Relaxed structures: K2CdSiTe4

Biaxial strain was applied to K2CdSiTe4 in the (010) plane. Positive strain is tensile. Indices refer to the conventional cell of the ordered crystal (Fmm2). The atoms and the rest of the lattice relaxed, so that the only stress is the imposed one.

K2CdSiTe4 (Fmm2), relaxed in r2SCAN+rVV10:
{"group": "Fmm2", "cell": {"a": 12.015, "b": 12.1, "c": 21.283}, "sites": [["Cd", "4a", 0, 0, 0.1647], ["Cd", "4a", 0, 0, 0.5077], ["Cd", "4a", 0, 0, 0.661], ["K", "8b", 0.25, 0.25, 0.1671], ["K", "8b", 0.25, 0.25, 0.3347], ["K", "8b", 0.25, 0.25, 0.4987], ["Si", "4a", 0, 0, 0.3363], ["Si", "4a", 0, 0, 0.8306], ["Si", "4a", 0, 0, 0.9993], ["Te", "8c", 0, 0.1557, 0.9155], ["Te", "8c", 0, 0.1651, 0.2612], ["Te", "8c", 0, 0.1907, 0.5843], ["Te", "8d", 0.1655, 0, 0.4106], ["Te", "8d", 0.167, 0, 0.7591], ["Te", "8d", 0.1697, 0, 0.0691]]}

K2CdSiTe4 (Fmm2), +0.75% biaxial strain in the (010) plane, relaxed in HSE06:
{"group": "Fmm2", "cell": {"a": 12.276, "b": 12.325, "c": 21.679}, "sites": [["Cd", "4a", 0, 0, 0.3362], ["Cd", "4a", 0, 0, 0.4936], ["Cd", "4a", 0, 0, 0.8362], ["K", "8b", 0.25, 0.25, 0.0004], ["K", "8b", 0.25, 0.25, 0.1658], ["K", "8b", 0.25, 0.25, 0.3337], ["Si", "4a", 0, 0, 0.0024], ["Si", "4a", 0, 0, 0.1676], ["Si", "4a", 0, 0, 0.6644], ["Te", "8c", 0, 0.1601, 0.591], ["Te", "8c", 0, 0.1615, 0.2377], ["Te", "8c", 0, 0.1631, 0.9332], ["Te", "8d", 0.1521, 0, 0.0845], ["Te", "8d", 0.1608, 0, 0.7389], ["Te", "8d", 0.1845, 0, 0.4146]]}

K2CdSiTe4 (Fmm2), +0.75% biaxial strain in the (010) plane, relaxed in PBEsol:
{"group": "Fmm2", "cell": {"a": 11.967, "b": 12.035, "c": 21.281}, "sites": [["Cd", "4a", 0, 0, 0.338], ["Cd", "4a", 0, 0, 0.4926], ["Cd", "4a", 0, 0, 0.8359], ["K", "8b", 0.25, 0.25, 0.0011], ["K", "8b", 0.25, 0.25, 0.1656], ["K", "8b", 0.25, 0.25, 0.3334], ["Si", "4a", 0, 0, 0.0012], ["Si", "4a", 0, 0, 0.1687], ["Si", "4a", 0, 0, 0.6637], ["Te", "8c", 0, 0.1654, 0.5892], ["Te", "8c", 0, 0.1668, 0.2402], ["Te", "8c", 0, 0.1693, 0.9313], ["Te", "8d", 0.1581, 0, 0.0844], ["Te", "8d", 0.1664, 0, 0.7392], ["Te", "8d", 0.1916, 0, 0.4156]]}

K2CdSiTe4 (Fmm2), +0.75% biaxial strain in the (010) plane, relaxed in r2SCAN:
{"group": "Fmm2", "cell": {"a": 12.227, "b": 12.277, "c": 21.643}, "sites": [["Cd", "4a", 0, 0, 0.3372], ["Cd", "4a", 0, 0, 0.4932], ["Cd", "4a", 0, 0, 0.8358], ["K", "8b", 0.25, 0.25, 0.0008], ["K", "8b", 0.25, 0.25, 0.1656], ["K", "8b", 0.25, 0.25, 0.3335], ["Si", "4a", 0, 0, 0.0018], ["Si", "4a", 0, 0, 0.1683], ["Si", "4a", 0, 0, 0.664], ["Te", "8c", 0, 0.1615, 0.5904], ["Te", "8c", 0, 0.1629, 0.2389], ["Te", "8c", 0, 0.1649, 0.9323], ["Te", "8d", 0.1538, 0, 0.0845], ["Te", "8d", 0.1624, 0, 0.7389], ["Te", "8d", 0.1863, 0, 0.415]]}

K2CdSiTe4 (Fmm2), +0.75% biaxial strain in the (010) plane, relaxed in r2SCAN+rVV10:
{"group": "Fmm2", "cell": {"a": 12.052, "b": 12.106, "c": 21.444}, "sites": [["Cd", "4a", 0, 0, 0.3382], ["Cd", "4a", 0, 0, 0.4928], ["Cd", "4a", 0, 0, 0.8355], ["K", "8b", 0.25, 0.25, 0.0014], ["K", "8b", 0.25, 0.25, 0.1654], ["K", "8b", 0.25, 0.25, 0.3332], ["Si", "4a", 0, 0, 0.001], ["Si", "4a", 0, 0, 0.1689], ["Si", "4a", 0, 0, 0.6638], ["Te", "8c", 0, 0.1641, 0.5897], ["Te", "8c", 0, 0.1655, 0.2402], ["Te", "8c", 0, 0.1681, 0.9313], ["Te", "8d", 0.1562, 0, 0.0844], ["Te", "8d", 0.1652, 0, 0.7388], ["Te", "8d", 0.19, 0, 0.4155]]}

K2CdSiTe4 (Fmm2), +1.5% biaxial strain in the (010) plane, relaxed in HSE06:
{"group": "Fmm2", "cell": {"a": 12.231, "b": 12.416, "c": 21.84}, "sites": [["Cd", "4a", 0, 0, 0.3354], ["Cd", "4a", 0, 0, 0.494], ["Cd", "4a", 0, 0, 0.8364], ["K", "8b", 0.25, 0.25, 0.0004], ["K", "8b", 0.25, 0.25, 0.1659], ["K", "8b", 0.25, 0.25, 0.334], ["Si", "4a", 0, 0, 0.0026], ["Si", "4a", 0, 0, 0.167], ["Si", "4a", 0, 0, 0.6647], ["Te", "8c", 0, 0.1587, 0.5914], ["Te", "8c", 0, 0.16, 0.237], ["Te", "8c", 0, 0.1616, 0.9335], ["Te", "8d", 0.1525, 0, 0.0844], ["Te", "8d", 0.1609, 0, 0.739], ["Te", "8d", 0.1838, 0, 0.4144]]}

K2CdSiTe4 (Fmm2), +1.5% biaxial strain in the (010) plane, relaxed in PBEsol:
{"group": "Fmm2", "cell": {"a": 11.921, "b": 12.125, "c": 21.44}, "sites": [["Cd", "4a", 0, 0, 0.3372], ["Cd", "4a", 0, 0, 0.493], ["Cd", "4a", 0, 0, 0.836], ["K", "8b", 0.25, 0.25, 0.0012], ["K", "8b", 0.25, 0.25, 0.1657], ["K", "8b", 0.25, 0.25, 0.3337], ["Si", "4a", 0, 0, 0.0015], ["Si", "4a", 0, 0, 0.1682], ["Si", "4a", 0, 0, 0.6638], ["Te", "8c", 0, 0.1639, 0.5895], ["Te", "8c", 0, 0.1653, 0.2395], ["Te", "8c", 0, 0.1676, 0.9316], ["Te", "8d", 0.1585, 0, 0.0844], ["Te", "8d", 0.1664, 0, 0.7391], ["Te", "8d", 0.1908, 0, 0.4153]]}

K2CdSiTe4 (Fmm2), +1.5% biaxial strain in the (010) plane, relaxed in r2SCAN:
{"group": "Fmm2", "cell": {"a": 12.183, "b": 12.368, "c": 21.804}, "sites": [["Cd", "4a", 0, 0, 0.3364], ["Cd", "4a", 0, 0, 0.4936], ["Cd", "4a", 0, 0, 0.836], ["K", "8b", 0.25, 0.25, 0.0009], ["K", "8b", 0.25, 0.25, 0.1657], ["K", "8b", 0.25, 0.25, 0.3337], ["Si", "4a", 0, 0, 0.002], ["Si", "4a", 0, 0, 0.1678], ["Si", "4a", 0, 0, 0.6642], ["Te", "8c", 0, 0.1602, 0.5907], ["Te", "8c", 0, 0.1615, 0.2382], ["Te", "8c", 0, 0.1634, 0.9327], ["Te", "8d", 0.1542, 0, 0.0844], ["Te", "8d", 0.1625, 0, 0.7389], ["Te", "8d", 0.1856, 0, 0.4147]]}

K2CdSiTe4 (Fmm2), +1.5% biaxial strain in the (010) plane, relaxed in r2SCAN+rVV10:
{"group": "Fmm2", "cell": {"a": 12.006, "b": 12.196, "c": 21.603}, "sites": [["Cd", "4a", 0, 0, 0.3374], ["Cd", "4a", 0, 0, 0.4931], ["Cd", "4a", 0, 0, 0.8358], ["K", "8b", 0.25, 0.25, 0.0014], ["K", "8b", 0.25, 0.25, 0.1655], ["K", "8b", 0.25, 0.25, 0.3334], ["Si", "4a", 0, 0, 0.0013], ["Si", "4a", 0, 0, 0.1685], ["Si", "4a", 0, 0, 0.6639], ["Te", "8c", 0, 0.1627, 0.59], ["Te", "8c", 0, 0.1641, 0.2395], ["Te", "8c", 0, 0.1666, 0.9317], ["Te", "8d", 0.1566, 0, 0.0843], ["Te", "8d", 0.1653, 0, 0.7388], ["Te", "8d", 0.1893, 0, 0.4152]]}

K2CdSiTe4 (Fmm2), +2.25% biaxial strain in the (010) plane, relaxed in HSE06:
{"group": "Fmm2", "cell": {"a": 12.19, "b": 12.508, "c": 22.001}, "sites": [["Cd", "4a", 0, 0, 0.3347], ["Cd", "4a", 0, 0, 0.4943], ["Cd", "4a", 0, 0, 0.8365], ["K", "8b", 0.25, 0.25, 0.0005], ["K", "8b", 0.25, 0.25, 0.1661], ["K", "8b", 0.25, 0.25, 0.3343], ["Si", "4a", 0, 0, 0.0028], ["Si", "4a", 0, 0, 0.1665], ["Si", "4a", 0, 0, 0.6649], ["Te", "8c", 0, 0.1572, 0.5918], ["Te", "8c", 0, 0.1586, 0.2363], ["Te", "8c", 0, 0.16, 0.9338], ["Te", "8d", 0.1528, 0, 0.0842], ["Te", "8d", 0.161, 0, 0.739], ["Te", "8d", 0.1831, 0, 0.4141]]}

K2CdSiTe4 (Fmm2), +2.25% biaxial strain in the (010) plane, relaxed in PBEsol:
{"group": "Fmm2", "cell": {"a": 11.875, "b": 12.215, "c": 21.598}, "sites": [["Cd", "4a", 0, 0, 0.3365], ["Cd", "4a", 0, 0, 0.4934], ["Cd", "4a", 0, 0, 0.8362], ["K", "8b", 0.25, 0.25, 0.0013], ["K", "8b", 0.25, 0.25, 0.1658], ["K", "8b", 0.25, 0.25, 0.334], ["Si", "4a", 0, 0, 0.0018], ["Si", "4a", 0, 0, 0.1677], ["Si", "4a", 0, 0, 0.664], ["Te", "8c", 0, 0.1624, 0.5899], ["Te", "8c", 0, 0.1637, 0.2388], ["Te", "8c", 0, 0.1659, 0.932], ["Te", "8d", 0.1589, 0, 0.0843], ["Te", "8d", 0.1666, 0, 0.7391], ["Te", "8d", 0.19, 0, 0.4151]]}

K2CdSiTe4 (Fmm2), +2.25% biaxial strain in the (010) plane, relaxed in r2SCAN:
{"group": "Fmm2", "cell": {"a": 12.141, "b": 12.459, "c": 21.965}, "sites": [["Cd", "4a", 0, 0, 0.3357], ["Cd", "4a", 0, 0, 0.494], ["Cd", "4a", 0, 0, 0.8361], ["K", "8b", 0.25, 0.25, 0.001], ["K", "8b", 0.25, 0.25, 0.1658], ["K", "8b", 0.25, 0.25, 0.3341], ["Si", "4a", 0, 0, 0.0022], ["Si", "4a", 0, 0, 0.1674], ["Si", "4a", 0, 0, 0.6644], ["Te", "8c", 0, 0.1588, 0.5911], ["Te", "8c", 0, 0.1601, 0.2375], ["Te", "8c", 0, 0.1619, 0.9329], ["Te", "8d", 0.1544, 0, 0.0843], ["Te", "8d", 0.1626, 0, 0.7389], ["Te", "8d", 0.1848, 0, 0.4145]]}

K2CdSiTe4 (Fmm2), +2.25% biaxial strain in the (010) plane, relaxed in r2SCAN+rVV10:
{"group": "Fmm2", "cell": {"a": 11.961, "b": 12.286, "c": 21.763}, "sites": [["Cd", "4a", 0, 0, 0.3367], ["Cd", "4a", 0, 0, 0.4935], ["Cd", "4a", 0, 0, 0.8359], ["K", "8b", 0.25, 0.25, 0.0015], ["K", "8b", 0.25, 0.25, 0.1656], ["K", "8b", 0.25, 0.25, 0.3337], ["Si", "4a", 0, 0, 0.0015], ["Si", "4a", 0, 0, 0.168], ["Si", "4a", 0, 0, 0.6641], ["Te", "8c", 0, 0.1613, 0.5904], ["Te", "8c", 0, 0.1627, 0.2388], ["Te", "8c", 0, 0.165, 0.9321], ["Te", "8d", 0.1569, 0, 0.0843], ["Te", "8d", 0.1653, 0, 0.7388], ["Te", "8d", 0.1886, 0, 0.415]]}

K2CdSiTe4 (Fmm2), +2.25% biaxial strain in the (010) plane, other dimensions held, relaxed in HSE06:
{"group": "Fmm2", "cell": {"a": 12.324, "b": 12.508, "c": 22.001}, "sites": [["Cd", "4a", 0, 0, 0.3347], ["Cd", "4a", 0, 0, 0.4943], ["Cd", "4a", 0, 0, 0.8365], ["K", "8b", 0.25, 0.25, 0.0001], ["K", "8b", 0.25, 0.25, 0.166], ["K", "8b", 0.25, 0.25, 0.3342], ["Si", "4a", 0, 0, 0.003], ["Si", "4a", 0, 0, 0.1666], ["Si", "4a", 0, 0, 0.665], ["Te", "8c", 0, 0.1573, 0.5919], ["Te", "8c", 0, 0.1586, 0.2362], ["Te", "8c", 0, 0.1599, 0.934], ["Te", "8d", 0.1512, 0, 0.0843], ["Te", "8d", 0.1594, 0, 0.7391], ["Te", "8d", 0.1815, 0, 0.4141]]}

K2CdSiTe4 (Fmm2), +2.25% biaxial strain in the (010) plane, other dimensions held, relaxed in PBEsol:
{"group": "Fmm2", "cell": {"a": 12.015, "b": 12.215, "c": 21.598}, "sites": [["Cd", "4a", 0, 0, 0.3364], ["Cd", "4a", 0, 0, 0.4933], ["Cd", "4a", 0, 0, 0.8363], ["K", "8b", 0.25, 0.25, 0.0009], ["K", "8b", 0.25, 0.25, 0.1658], ["K", "8b", 0.25, 0.25, 0.3338], ["Si", "4a", 0, 0, 0.0019], ["Si", "4a", 0, 0, 0.1678], ["Si", "4a", 0, 0, 0.6641], ["Te", "8c", 0, 0.1624, 0.59], ["Te", "8c", 0, 0.1639, 0.2386], ["Te", "8c", 0, 0.1658, 0.9323], ["Te", "8d", 0.1572, 0, 0.0844], ["Te", "8d", 0.1648, 0, 0.7393], ["Te", "8d", 0.1882, 0, 0.4149]]}

K2CdSiTe4 (Fmm2), +2.25% biaxial strain in the (010) plane, other dimensions held, relaxed in r2SCAN:
{"group": "Fmm2", "cell": {"a": 12.276, "b": 12.459, "c": 21.965}, "sites": [["Cd", "4a", 0, 0, 0.3358], ["Cd", "4a", 0, 0, 0.494], ["Cd", "4a", 0, 0, 0.8362], ["K", "8b", 0.25, 0.25, 0.0006], ["K", "8b", 0.25, 0.25, 0.1658], ["K", "8b", 0.25, 0.25, 0.3339], ["Si", "4a", 0, 0, 0.0023], ["Si", "4a", 0, 0, 0.1675], ["Si", "4a", 0, 0, 0.6645], ["Te", "8c", 0, 0.1588, 0.5912], ["Te", "8c", 0, 0.1602, 0.2375], ["Te", "8c", 0, 0.1618, 0.9331], ["Te", "8d", 0.1529, 0, 0.0843], ["Te", "8d", 0.161, 0, 0.739], ["Te", "8d", 0.1833, 0, 0.4145]]}

K2CdSiTe4 (Fmm2), +2.25% biaxial strain in the (010) plane, other dimensions held, relaxed in r2SCAN+rVV10:
{"group": "Fmm2", "cell": {"a": 12.1, "b": 12.286, "c": 21.763}, "sites": [["Cd", "4a", 0, 0, 0.3368], ["Cd", "4a", 0, 0, 0.4935], ["Cd", "4a", 0, 0, 0.8359], ["K", "8b", 0.25, 0.25, 0.0012], ["K", "8b", 0.25, 0.25, 0.1656], ["K", "8b", 0.25, 0.25, 0.3336], ["Si", "4a", 0, 0, 0.0017], ["Si", "4a", 0, 0, 0.1681], ["Si", "4a", 0, 0, 0.6641], ["Te", "8c", 0, 0.1613, 0.5904], ["Te", "8c", 0, 0.1628, 0.2387], ["Te", "8c", 0, 0.1649, 0.9322], ["Te", "8d", 0.1554, 0, 0.0843], ["Te", "8d", 0.1638, 0, 0.7389], ["Te", "8d", 0.1871, 0, 0.415]]}
